Relaxed surfaces of ZrO2 (Pbca)

Miller indices refer to the conventional cell with roughly a = 20.4 Å, b = 5.2 Å, c = 5.3 Å. A slab's termination, or an adsorbate's site, needn't be the most stable one. Unless it was free, the lattice is the bulk crystal's, which may come from another functional.

A (211) slab (96 O and 48 Zr atoms), relaxed in r2SCAN:
144
Lattice="7.4568 0 0 -0.1633 21.7174 0 0 0 26.2518" pbc="T T F"
O 7.165 13.503 7.636
O 0.407 10.51 7.84
O 3.619 13.709 7.754
O 2.307 16.403 7.924
Zr 5.481 14.625 8.179
Zr 1.478 14.693 8.304
O 6.491 18.668 8.678
O 2.928 7.792 8.81
O 2.941 10.251 8.834
O 7.18 15.739 8.774
O 2.893 19.021 8.828
O 3.551 4.827 8.898
O 6.594 8.079 8.853
Zr 1.144 9.103 9.04
O 5.36 10.858 8.983
O 1.586 21.61 8.999
Zr 7.193 11.862 9.067
Zr 3.651 12.096 9.086
O 4.732 16.22 9.173
Zr 4.809 19.749 9.24
Zr 0.819 19.854 9.341
Zr 4.588 8.938 9.358
O 1.666 12.83 9.409
O 5.404 13.35 9.656
Zr 2.903 17.105 9.733
O 5.997 2.084 9.838
O 6.485 20.883 9.835
O 6.079 4.544 9.879
O 2.239 2.502 9.961
O 1.036 5.117 10.001
Zr 4.253 3.402 10.061
Zr 2.821 6.173 10.144
Zr 6.806 6.412 10.099
O 2.055 15.217 10.179
Zr 6.465 17.06 10.175
O 4.036 21.329 10.221
Zr 0.249 3.2 10.347
O 0.496 10.398 10.424
O 0.952 17.887 10.375
O 4.842 7.121 10.506
O 1.057 7.59 10.615
O 4.726 18.333 10.641
Zr 2.403 0.562 10.779
O 3.575 12.256 11.139
Zr 5.877 0.497 11.212
O 1.412 20.296 11.225
O 4.228 9.463 11.287
O 7.306 12.705 11.335
O 0.458 1.268 11.454
O 3.648 4.667 11.484
Zr 1.823 13.599 11.514
O 6.128 15.431 11.494
O 4.148 1.726 11.638
Zr 5.332 13.551 11.862
O 2.885 17.326 12.095
O 6.696 6.434 12.209
O 7.413 3.63 12.303
O 6.689 17.782 12.319
O 2.932 6.946 12.359
O 3.559 14.465 12.406
Zr 4.968 7.844 12.513
O 6.684 8.976 12.491
Zr 0.062 10.879 12.483
Zr 1.212 18.641 12.483
O 5.42 20.445 12.501
O 1.764 9.599 12.735
Zr 0.985 7.701 12.779
Zr 3.45 10.784 12.77
O 1.059 14.982 12.81
Zr 4.606 18.536 12.808
O 5.478 11.633 12.912
O 1.792 12.119 13.052
O 2.344 0.641 13.2
O 6.116 1.128 13.34
Zr 6.824 15.942 13.444
O 2.915 19.496 13.442
Zr 0.686 1.977 13.482
O 2.373 3.162 13.516
Zr 3.152 5.06 13.472
Zr 6.626 4.916 13.739
Zr 4.075 1.881 13.769
O 4.91 3.785 13.761
O 6.01 14.033 13.751
Zr 2.762 15.837 13.768
O 0.415 20.013 13.845
O 1.204 5.815 13.893
O 4.181 9.13 13.948
O 4.741 16.696 13.933
O 4.897 6.326 14.043
O 1.089 17.152 14.157
Zr 6.098 20.927 14.39
O -0.011 11.034 14.613
Zr 2.15 20.878 14.738
O 0.489 8.093 14.768
O 3.678 11.492 14.798
O 5.302 19.047 14.758
O 4.288 0.056 14.917
O 7.365 3.298 14.965
Zr 5.716 12.264 15.04
O 2.562 14.182 15.027
O 0.561 0.504 15.112
Zr 1.734 12.198 15.473
O 3.08 5.17 15.636
O 6.705 16.145 15.611
O 6.752 5.639 15.746
O 3.64 2.363 15.827
Zr 3.887 9.56 15.904
O 3.021 16.591 15.877
O -0.063 13.149 16.031
Zr 1.316 6.588 16.107
Zr 4.965 17.418 16.077
O 1.918 19.261 16.073
Zr 4.787 6.348 16.153
Zr 7.34 9.359 16.191
O 3.101 7.643 16.251
O 1.898 10.259 16.29
O 5.514 8.216 16.373
O 5.597 10.677 16.414
O 4.946 13.595 16.417
Zr 1.07 17.373 16.519
O 6.026 21.128 16.596
O 2.308 21.648 16.843
Zr 7.005 3.822 16.894
Zr 3.154 14.624 16.91
Zr 6.621 14.729 17.012
O 6.698 18.257 17.078
Zr 0.486 0.664 17.166
Zr 4.4 0.898 17.185
Zr 2.993 3.658 17.212
O 6.233 1.903 17.269
O 2.387 12.868 17.253
O 1.195 2.509 17.418
O 5 4.681 17.399
O 1.209 4.968 17.441
O 0.586 7.933 17.354
O 1.08 15.457 17.424
O 4.25 18.739 17.478
O 4.939 15.81 17.574
Zr 2.496 19.785 17.948
Zr 5.949 19.853 18.072
O 1.666 18.075 18.327
O 3.73 2.25 18.412
O 0.355 20.768 18.498
O 4.265 20.975 18.615

A (611) slab (160 O and 80 Zr atoms), relaxed in r2SCAN:
240
Lattice="7.4568 0 0 -0.4899 30.2699 0 0 0 28.3539" pbc="T T F"
O 5.334 6.854 7.102
O 7.243 9.29 7.592
O 3.634 9.516 7.84
O 0.898 13.531 7.945
O 4.297 28.369 7.945
O 5.731 12.256 8.02
Zr 3.846 7.524 8.147
Zr 7.02 7.161 8.248
O 6.73 0.492 8.351
O 0.06 5.242 8.38
Zr 5.587 10.379 8.47
O 2.716 15.816 8.52
O 2.988 0.806 8.601
O 1.676 7.717 8.568
Zr 1.511 9.911 8.681
O 4.268 3.497 8.75
O 6.51 15.915 8.787
O 3.836 19.904 8.826
O 1.166 18.696 8.932
Zr 6.676 13.838 8.954
Zr 2.818 29.1 8.974
Zr 4.989 1.698 9.141
Zr 5.989 28.752 9.052
Zr 2.45 13.777 9.181
O 6.537 26.833 9.244
O 5.408 8.141 9.307
O 2.384 11.669 9.31
O 5.67 22.2 9.323
Zr 0.931 1.297 9.362
Zr 1.017 16.817 9.408
O 0.706 29.29 9.437
O 6.756 2.65 9.611
Zr 4.476 16.415 9.624
O 1.911 22.374 9.576
O 4.527 14.296 9.669
O 3.236 25.108 9.699
O 7.277 10.517 9.767
Zr 2.141 20.3 9.788
O 1.741 3.179 9.88
O 3.586 6.334 9.863
Zr 5.392 20.261 10.036
O 4.393 29.855 10.018
Zr 3.912 23.308 10.137
Zr 0.049 4.444 10.208
O 5.416 18.161 10.24
O 4.745 10.712 10.316
O 0.937 14.619 10.253
O 7.307 6.798 10.367
Zr -0.094 22.971 10.359
Zr 3.513 4.124 10.469
O 2.182 9.346 10.523
O 0.068 20.772 10.525
O 5.707 24.293 10.638
O 2.767 17.035 10.691
O 2.65 27.944 10.742
O 0.727 24.848 10.821
Zr 1.837 7.3 10.904
O 6.509 13.026 10.92
O 4.269 2.173 10.956
O 3.863 21.224 11.017
O 5.497 4.928 11.118
Zr 6.485 26.118 11.085
O 0.596 0.799 11.24
Zr 5.286 7.098 11.19
O 6.21 28.455 11.168
Zr 3.017 11.119 11.335
O 2.861 13.234 11.345
O 0.258 17.171 11.286
O 1.727 5.223 11.437
Zr 2.487 25.798 11.394
O 5.113 15.948 11.547
Zr 6.437 10.869 11.612
Zr 0.83 29.023 11.648
O 2.062 19.531 11.801
O 6.047 8.885 11.933
Zr 4.817 13.954 11.918
O 3.204 23.848 11.959
O 4.56 26.601 12.046
Zr 4.281 28.825 11.977
O 2.549 30.104 12.141
O 3.533 7.532 12.157
O 0.934 11.577 12.162
Zr 0.789 13.746 12.179
O 5.744 19.839 12.207
O 0.716 26.994 12.246
Zr 5.985 17.71 12.271
O -0.345 22.573 12.307
O 7.364 3.474 12.37
Zr 1.963 17.449 12.522
O 4.743 11.825 12.584
O 5.543 0.351 12.671
O 3.642 3.833 12.732
O 1.056 7.914 12.717
Zr 0.346 20.593 12.665
Zr 3.836 1.599 12.92
O 1.645 15.457 12.922
Zr 3.756 20.376 12.987
Zr 7.262 1.403 13.106
O 6.01 6.55 13.062
O 3.971 18.139 13.098
O 6.535 14.164 13.2
Zr 5.689 4.497 13.304
O 2.871 10.21 13.309
O 2.061 21.597 13.299
O 0.26 18.509 13.436
O 6.42 25.177 13.407
O 0.082 29.698 13.416
Zr 1.638 4.285 13.473
O 1.823 2.098 13.602
O 2.569 25.609 13.642
O 4.577 22.116 13.699
Zr 6.82 8.302 13.825
O 6.708 10.475 13.8
O 4.045 14.486 13.767
O 3.903 28.299 13.879
O 5.531 2.462 14.048
Zr 2.76 8.058 14.015
Zr 2.852 23.403 13.974
O 1.563 13.168 14.093
Zr 6.271 23.203 14.173
Zr 4.669 26.295 14.18
O 2.41 6.061 14.261
Zr 1.213 11.17 14.339
O 5.899 16.766 14.306
Zr 0.631 26.095 14.38
Zr 4.61 10.926 14.529
O 7.037 21.199 14.475
O -0.072 4.742 14.587
O 4.722 8.753 14.554
O 0.914 23.89 14.712
O 6.363 27.382 14.655
O 2.15 17.13 14.752
O 3.713 0.719 14.917
Zr 2.335 14.943 14.881
O 3.402 19.8 14.938
O 4.521 24.321 14.947
O 1.103 9.018 15.045
Zr 5.741 14.731 15.05
O 1.423 27.901 15.055
O 4.895 5.064 15.154
Zr 4.169 17.826 15.248
O 0.002 1.089 15.256
O 5.42 12.678 15.292
O 2.328 3.771 15.432
Zr 0.138 17.629 15.434
Zr -0.272 29.122 15.367
O 2.917 11.315 15.637
O 0.331 15.395 15.622
O 5.887 18.878 15.683
Zr 3.138 28.906 15.689
Zr 2.011 1.78 15.832
O 6.687 7.403 15.77
O 4.067 15.755 15.984
O 3.828 26.925 16.047
Zr 5.445 1.518 16.083
O 2.767 22.504 16.108
O 5.196 29.659 16.147
Zr 3.184 5.482 16.175
O 3.039 7.651 16.191
O 0.441 11.697 16.197
O 0.935 19.395 16.213
O 6.38 22.897 16.308
Zr 6.614 5.274 16.436
O 5.384 10.343 16.421
Zr 6.659 20.673 16.377
O 0.279 25.65 16.395
O 1.421 29.967 16.552
Zr 4.993 8.359 16.742
Zr 2.654 20.475 16.706
O 6.317 3.28 16.807
O 2.247 14.005 16.917
O 1.112 5.994 17.009
Zr 0.956 8.109 17.019
Zr 0.997 23.7 16.96
O 3.716 2.057 17.068
O 3.378 18.429 17.114
Zr 6.144 12.131 17.164
O 5.933 14.3 17.236
O 4.73 21.043 17.186
Zr 4.455 23.38 17.269
O -0.38 28.274 17.337
O 4.921 6.203 17.434
O 7.161 17.055 17.398
Zr 2.136 11.929 17.45
O 2.756 24.65 17.533
O 0.833 21.554 17.612
O 1.207 2.194 17.662
O 5.234 25.205 17.716
O 1.792 9.882 17.831
O 3.415 28.726 17.829
Zr 0.46 15.104 17.885
O 6.685 8.517 18.038
O 4.123 12.43 17.986
Zr 3.577 26.527 17.995
O 6.014 1.067 18.114
O 3.036 4.609 18.101
Zr 3.925 14.784 18.146
Zr 7.028 26.19 18.217
O 6.547 19.643 18.335
Zr 5.548 29.238 18.317
O 0.388 12.894 18.491
O 2.232 16.049 18.474
O 4.153 8.711 18.587
Zr 1.342 29.199 18.566
Zr 6.954 2.813 18.729
O 6.903 4.933 18.685
O 4.674 16.578 18.743
O 0.248 24.39 18.655
O 1.572 27.125 18.778
Zr 2.956 2.411 18.946
O 2.777 20.208 18.916
O 1.589 7.56 19.044
O 6.023 11.088 19.046
Zr 3.042 17.931 18.992
O 5.271 27.299 19.03
O 4.403 22.665 19.11
Zr 1.524 5.451 19.173
Zr 6.441 17.53 19.213
Zr 4.951 20.746 19.301
O 2.807 0.532 19.422
Zr 4.754 5.39 19.4
Zr 0.665 20.398 19.38
O -0.353 29.594 19.528
O 4.92 3.314 19.567
O 7.162 15.732 19.604
Zr 2.463 9.317 19.673
O 1.257 3.412 19.833
O 2.297 11.511 19.785
O 0.986 18.423 19.753
Zr 5.844 8.85 19.884
O 3.913 13.986 19.974
O 4.7 18.736 20.003
Zr 4.41 12.067 20.106
Zr 0.128 11.704 20.207
O 5.699 6.972 20.334
O 3.075 5.697 20.409
O 6.643 21.129 20.409
O 0.339 9.712 20.514
O 4.187 9.939 20.762
O 6.096 12.375 21.252

A (311) slab (128 O and 64 Zr atoms), relaxed in r2SCAN with the first 83 atoms held:
192
Lattice="7.4568 0 0 3.4835 23.2619 0 0 0 28.8518" pbc="T T F"
O 2.372 10.135 11.746
O 9.221 16.678 11.805
Zr 3.157 12.042 11.892
O 4.35 4.166 12.005
O 3.689 7.059 12.201
Zr 6.578 11.891 12.167
O 3.588 21.461 12.302
O 7.433 7.525 12.44
O 8.534 12.752 12.448
O 6.901 1.069 12.541
O 6.738 15.493 12.56
O 3.064 1.561 12.689
Zr 2 8.361 12.748
O 6.081 18.399 12.733
O 4.915 13.141 12.783
O 4.244 16.064 12.925
Zr 5.143 2.412 12.989
Zr 5.426 8.213 13.019
O 9.794 18.85 12.998
O 6.842 3.559 13.113
O 6.173 10.135 13.152
Zr 1.108 2.261 13.264
Zr 7.633 5.461 13.284
Zr 4.344 19.708 13.265
O 1.88 4.174 13.399
O 6.067 20.847 13.421
Zr 7.771 19.56 13.536
Zr 3.603 5.313 13.555
Zr 6.839 22.76 13.556
O 9.23 14.886 13.668
O 8.561 21.462 13.707
O 5.609 6.171 13.822
Zr 2.52 16.808 13.801
Zr 10.26 22.609 13.831
O 3.703 8.957 13.895
O 3.032 11.88 14.037
O 1.4 0.198 14.131
O 1.866 6.622 14.087
Zr 5.947 16.66 14.071
O 5.019 0.69 14.278
O 8.665 9.528 14.26
O 6.87 12.269 14.372
O 7.971 17.496 14.38
O 4.359 3.56 14.518
O 4.257 17.962 14.619
Zr 8.825 13.13 14.653
O 3.597 20.855 14.815
Zr 4.79 12.979 14.928
O 6.182 8.343 15.015
O 5.574 14.886 15.074
Zr 6.967 10.25 15.16
O 0.703 2.374 15.274
Zr 2.932 10.099 15.435
O 7.499 5.268 15.47
O 7.398 19.669 15.571
O 3.786 5.733 15.708
O 4.887 10.96 15.716
O 3.091 13.701 15.829
O 6.738 22.539 15.81
Zr 5.81 6.569 16.017
O 9.891 16.607 16.001
O 10.357 23.031 15.958
O 8.725 11.349 16.051
O 8.054 14.273 16.193
Zr 1.497 0.62 16.257
Zr 1.779 6.421 16.287
O 6.148 17.058 16.266
O 3.195 1.767 16.382
O 2.526 8.343 16.421
Zr 4.918 0.469 16.532
Zr 8.154 17.917 16.534
Zr 3.986 3.669 16.553
O 5.69 2.382 16.667
O 9.877 19.055 16.69
Zr 7.413 3.521 16.823
Zr 4.124 17.768 16.804
Zr 3.192 20.968 16.825
O 5.584 13.094 16.936
O 4.915 19.67 16.975
O 1.962 4.379 17.091
Zr 6.331 15.017 17.07
Zr 6.613 20.818 17.1
O 7.513 7.165 17.164
O 2.786 15.433 7.614
O 6.684 15.579 7.834
O 8.481 13.082 7.904
Zr 8.561 16.432 8.331
O 5.809 11.823 8.363
O 5.431 18.26 8.446
Zr 4.619 16.503 8.497
Zr 6.727 13.592 8.669
O 8.021 5.853 8.752
Zr 2.65 13.695 8.929
O 7.401 8.934 8.992
O 7.225 23.2 9.05
O 3.719 9.143 9.122
O 4.673 14.393 9.182
O 2.84 17.389 9.181
O 3.093 2.953 9.342
O 6.747 3.23 9.402
Zr 5.682 10.178 9.492
O 8.574 14.947 9.642
O 7.867 17.844 9.578
O 9.69 20.344 9.606
Zr 1.291 4.278 9.718
O 3.101 5.423 9.731
Zr 1.679 9.927 9.796
O 2.561 11.801 9.755
O 5.904 20.727 9.805
O 5.513 5.995 9.884
Zr 4.738 4.023 10.016
Zr 7.933 21.624 10.001
O 9.751 22.782 10.031
Zr 7.307 7.075 10.131
Zr 3.854 7.289 10.123
O 1.218 0.081 10.202
Zr 6.086 18.706 10.348
Zr 3.913 21.374 10.299
Zr 2.991 1.141 10.442
Zr 6.992 1.388 10.408
O 5.288 16.644 10.419
O 1.826 7.951 10.589
O 7.416 10.871 10.581
O 6.673 13.659 10.765
Zr 9.554 18.549 10.75
O 5.03 2.006 10.904
O 5.533 8.385 10.86
O 4.88 11.263 11.045
O 1.201 2.499 11.07
O 3.02 14.012 11.102
O 4.13 19.273 11.109
O 8.058 5.352 11.26
O 7.847 19.716 11.33
Zr 4.988 14.893 11.393
O 7.303 22.677 11.575
Zr 8.428 14.801 11.745
O 6.841 10.115 17.34
Zr 2.358 14.884 17.313
O 5.692 4.82 17.36
O 8.694 21.69 17.398
O 4.972 7.6 17.534
O 4.873 22.171 17.57
O 3.187 10.486 17.653
O 4.317 15.765 17.652
O 0.672 1.728 17.827
O 8.077 16.194 17.9
Zr 5.173 11.246 17.976
O 7.363 19.022 18.133
O 1.973 13.121 18.32
O 2.453 6.568 18.366
Zr 3.258 8.478 18.4
Zr 8.599 11.1 18.372
O 4.522 0.613 18.545
O 3.884 3.433 18.646
Zr 6.693 8.184 18.734
O 3.683 17.952 18.854
O 7.669 3.99 18.969
O 8.684 9.091 18.99
O 10.562 20.812 19.032
O 5.005 9.41 19.231
O 6.849 11.932 19.182
O 6.233 14.904 19.193
O 6.745 21.265 19.187
Zr 2.343 4.658 19.266
Zr 5.608 4.695 19.513
O 4.418 12.418 19.549
O 2.494 15.35 19.513
Zr 4.787 21.933 19.686
Zr 8.79 22.155 19.65
Zr 0.384 1.951 19.814
O 6.501 6.519 19.78
Zr 7.978 16.052 19.966
Zr 4.406 16.267 20.028
O 10.557 23.224 19.951
O 2.038 0.535 20.055
Zr 3.861 1.673 20.129
Zr 7.01 19.266 20.098
Zr 2.645 13.257 20.23
O 6.253 17.278 20.209
O 3.899 5.301 20.35
O 1.835 11.523 20.295
O 5.85 2.735 20.358
Zr 6.116 13.364 20.408
O 8.672 17.885 20.427
Zr 3.016 19.066 20.379
O 2.07 2.973 20.522
O 5.008 20.079 20.699
O 8.674 20.346 20.751
O 7.973 14.22 20.988
O 4.56 0.102 21.062
O 4.458 14.402 21.126
O 3.736 17.488 21.384

A (410) slab (96 O and 48 Zr atoms), relaxed in r2SCAN:
144
Lattice="5.3302 0 0 0 29.1746 0 0 0 24.5238" pbc="T T F"
O 0.952 5.896 7.584
O 3.484 5.859 7.646
O 2.588 13.148 7.622
O 0.064 13.217 7.58
O 4.511 20.446 7.646
O 1.714 20.483 7.584
O 0.077 27.736 7.622
O 2.601 27.804 7.58
O 3.715 2.83 7.747
O 5.128 10.207 7.705
O 4.28 17.417 7.747
O 2.867 24.794 7.705
O 1.102 2.334 7.897
O 2.407 9.615 7.893
O 1.563 16.921 7.897
O 0.258 24.203 7.893
Zr 1.271 0.247 7.956
Zr 2.266 7.53 7.964
Zr 1.394 14.834 7.956
Zr 0.399 22.117 7.964
Zr 2.289 4.172 8.093
Zr 1.322 11.473 8.071
Zr 0.376 18.759 8.093
Zr 1.343 26.06 8.071
O 4.971 0.535 9.134
O 3.907 7.843 9.118
O 3.024 15.122 9.134
O 4.088 22.43 9.118
Zr 4.937 6.026 9.195
Zr 4.059 13.319 9.175
Zr 3.059 20.614 9.195
Zr 3.936 27.906 9.175
Zr 4.067 9.897 9.325
Zr 3.928 24.485 9.325
Zr 4.852 2.596 9.354
Zr 3.144 17.183 9.354
O 2.324 0.16 9.579
O 1.221 7.431 9.594
O 2.793 11.576 9.643
O 0.341 14.748 9.579
O 1.444 22.018 9.594
O 5.202 26.163 9.643
O 0.899 4.273 9.695
O 1.766 18.861 9.695
O 3.561 4.378 9.766
O 0.142 11.659 9.768
O 4.434 18.965 9.766
O 2.523 26.247 9.768
O 5.251 9.459 11.132
O 2.745 24.047 11.132
O 0.913 2.116 11.186
O 3.571 2.144 11.153
O 2.566 9.407 11.209
O 1.752 16.704 11.186
O 4.425 16.732 11.153
O 0.099 23.994 11.209
O 4.952 6.419 11.304
O 4.114 13.68 11.291
O 3.043 21.006 11.304
O 3.881 28.267 11.291
Zr 2.236 3.857 11.48
Zr 1.364 11.164 11.479
Zr 0.429 18.444 11.48
Zr 1.301 25.752 11.479
Zr 2.273 0.426 11.657
Zr 1.311 7.724 11.676
Zr 0.392 15.013 11.657
Zr 1.354 22.311 11.676
O 2.26 5.913 11.809
O 1.453 13.227 11.764
O 0.405 20.5 11.809
O 1.212 27.815 11.764
O 3.07 11.425 12.715
O 4.925 26.012 12.715
O 3.877 4.11 12.76
Zr 4.019 9.614 12.848
O 4.118 18.698 12.76
Zr 3.977 24.201 12.848
Zr 4.939 2.324 12.867
Zr 3.057 16.912 12.867
Zr 3.967 6.173 13.045
Zr 3.094 13.481 13.044
Zr 4.029 20.761 13.045
Zr 4.901 28.068 13.044
O 1.216 3.658 13.232
O 0.378 10.919 13.22
O 1.449 18.245 13.232
O 2.287 25.506 13.22
O 3.578 0.634 13.338
O 2.764 7.931 13.315
O 4.417 15.221 13.338
O 5.232 22.518 13.315
O 0.906 0.606 13.37
O 0.08 7.878 13.392
O 1.76 15.193 13.37
O 2.585 22.466 13.392
O 5.189 5.678 14.756
O 1.769 12.96 14.758
O 4.431 13.064 14.828
O 2.807 20.265 14.756
O 0.896 27.547 14.758
O 3.564 27.652 14.828
O 4.989 2.59 14.944
O 2.537 5.762 14.881
O 4.109 9.907 14.93
O 3.006 17.177 14.944
O 0.128 20.349 14.881
O 3.887 24.494 14.93
Zr 2.187 0.155 15.169
Zr 1.263 7.44 15.198
Zr 0.478 14.742 15.169
Zr 1.402 22.028 15.198
Zr 1.271 4.019 15.349
Zr 0.394 11.311 15.329
Zr 1.394 18.606 15.349
Zr 2.272 25.899 15.329
O 2.306 2.216 15.39
O 1.423 9.494 15.406
O 0.359 16.803 15.39
O 1.242 24.082 15.406
Zr 3.041 13.166 16.43
Zr 4.954 27.753 16.43
Zr 4.008 5.865 16.452
Zr 3.988 20.452 16.452
O 3.767 0.416 16.627
Zr 3.936 2.503 16.568
O 2.923 7.722 16.631
Zr 3.064 9.808 16.559
O 4.228 15.004 16.627
Zr 4.059 17.091 16.568
O 5.072 22.31 16.631
Zr 4.931 24.395 16.559
O 0.202 7.131 16.819
O 1.615 14.508 16.777
O 2.463 21.718 16.819
O 1.05 29.095 16.777
O 5.266 4.121 16.944
O 2.743 4.189 16.902
O 4.379 11.442 16.94
O 1.846 11.479 16.878
O 2.729 18.708 16.944
O 5.253 18.777 16.902
O 3.617 26.029 16.94
O 0.819 26.066 16.878

A (301) slab (96 O and 48 Zr atoms), relaxed in r2SCAN:
144
Lattice="5.2147 0 0 0 25.9185 0 0 0 27.6709" pbc="T T F"
O 0.541 19.367 7.416
O 1.642 12.982 7.69
O 0.521 0.097 7.752
O 0.902 6.688 8.035
Zr 0.346 14.43 8.184
O 1.361 16.288 8.177
O 1.217 10 8.409
O 4.044 16.101 8.443
Zr 0.212 21.075 8.448
Zr 2.206 8.159 8.473
O 1.268 22.993 8.539
Zr 0.198 1.839 8.739
O 3.731 9.83 8.739
Zr 5.207 17.853 8.656
O 3.998 22.688 8.702
O 1.241 3.738 8.767
Zr 2.601 11.628 8.871
O 4.212 13.083 8.933
O 3.99 3.463 8.995
Zr 5.15 24.512 8.987
Zr 5.168 5.332 9.204
O 3.56 6.821 9.241
O 4.205 19.709 9.314
O 4.164 0.499 9.611
O 1.656 20.771 9.756
Zr 2.544 16.097 9.933
O 1.024 14.511 10.014
O 1.624 1.578 10.07
Zr 0.042 9.867 10.167
O 1.386 17.977 10.175
Zr 2.483 22.737 10.226
O 1.543 8.272 10.305
Zr 2.481 3.542 10.45
O 1.24 11.696 10.413
O 1.358 24.704 10.533
O 3.993 17.564 10.601
O 1.358 5.464 10.757
Zr 2.874 19.458 10.849
O 3.918 24.23 10.842
O 3.794 11.411 10.854
Zr 2.859 0.245 11.134
O 3.967 5.106 11.114
Zr 4.928 13.202 11.05
O 3.561 14.69 11.089
Zr 2.882 6.948 11.322
O 4.22 8.486 11.36
O 3.608 21.359 11.372
O 3.597 2.18 11.652
O 0.981 22.477 11.764
O 1.726 16.251 12.017
O 0.994 3.305 12.051
Zr 0.25 17.644 12.189
O 0.857 10.039 12.283
Zr 2.328 11.419 12.426
O 1.32 19.554 12.371
Zr 0.265 24.345 12.453
O 1.234 13.297 12.566
O 1.31 0.395 12.712
Zr 0.277 5.157 12.696
O 3.927 19.189 12.714
Zr 5.048 21.133 12.848
O 1.347 7.105 12.888
O 3.99 25.875 12.916
O 3.91 13.013 12.999
Zr 5.049 1.947 13.089
Zr 2.8 14.877 13.104
O 3.96 6.73 13.217
O 4.296 16.299 13.221
Zr 5.014 8.643 13.345
O 3.52 10.109 13.475
O 4.35 23.011 13.513
O 4.356 3.848 13.791
O 1.748 24.104 13.88
O 1.743 4.942 14.158
O 0.912 17.843 14.196
Zr 2.407 19.309 14.326
O 1.689 11.654 14.45
O 1.352 21.223 14.454
Zr 2.442 0.087 14.582
Zr 0.193 13.075 14.566
O 1.303 14.939 14.672
O 1.383 2.077 14.755
Zr 2.441 6.819 14.823
O 3.954 20.848 14.783
O 3.918 1.638 14.959
O 1.32 8.763 14.957
Zr 2.884 22.795 14.975
O 3.841 14.655 15.105
Zr 2.872 3.607 15.217
Zr 4.935 16.533 15.245
O 3.927 8.398 15.3
O 3.464 17.913 15.388
Zr 2.857 10.308 15.482
O 3.601 24.647 15.619
O 4.333 11.701 15.654
O 3.588 5.475 15.906
O 0.99 25.772 16.019
O 1.001 6.593 16.299
O 1.613 19.467 16.311
Zr 0.275 21.004 16.349
Zr 0.252 1.789 16.537
O 0.953 13.262 16.582
Zr 2.32 14.75 16.62
O 1.36 22.846 16.557
O 1.311 3.722 16.829
Zr 0.267 8.494 16.822
O 1.187 16.542 16.817
O 3.965 22.488 16.914
O 3.965 3.248 17.138
O 1.385 10.388 17.069
Zr 5.088 24.411 17.221
O 3.848 16.256 17.258
Zr 5.091 5.215 17.445
O 4.15 19.68 17.366
O 3.993 9.975 17.496
Zr 2.65 18.085 17.504
O 4.232 0.456 17.601
Zr 5.152 11.855 17.738
O 3.631 13.442 17.656
O 4.263 7.181 17.915
O 1.557 1.534 18.059
O 1.597 8.243 18.357
O 0.952 21.131 18.43
Zr 2.561 22.62 18.467
Zr 2.543 3.44 18.684
O 1.604 14.869 18.738
O 1.383 24.489 18.676
Zr 5.208 16.325 18.8
Zr 2.806 0.195 18.931
O 1.123 18.123 18.932
O 3.848 24.214 18.904
O 1.39 5.264 18.969
Zr 2.599 10.099 19.015
O 3.875 4.959 19.132
Zr 2.82 6.877 19.222
O 1.437 11.851 19.228
Zr 4.813 19.793 19.198
O 3.824 17.952 19.262
O 3.969 11.665 19.494
Zr 2.953 13.522 19.487
O 3.509 21.264 19.636
O 3.129 1.936 19.919
O 4.25 14.97 19.981
O 3.149 8.585 20.255
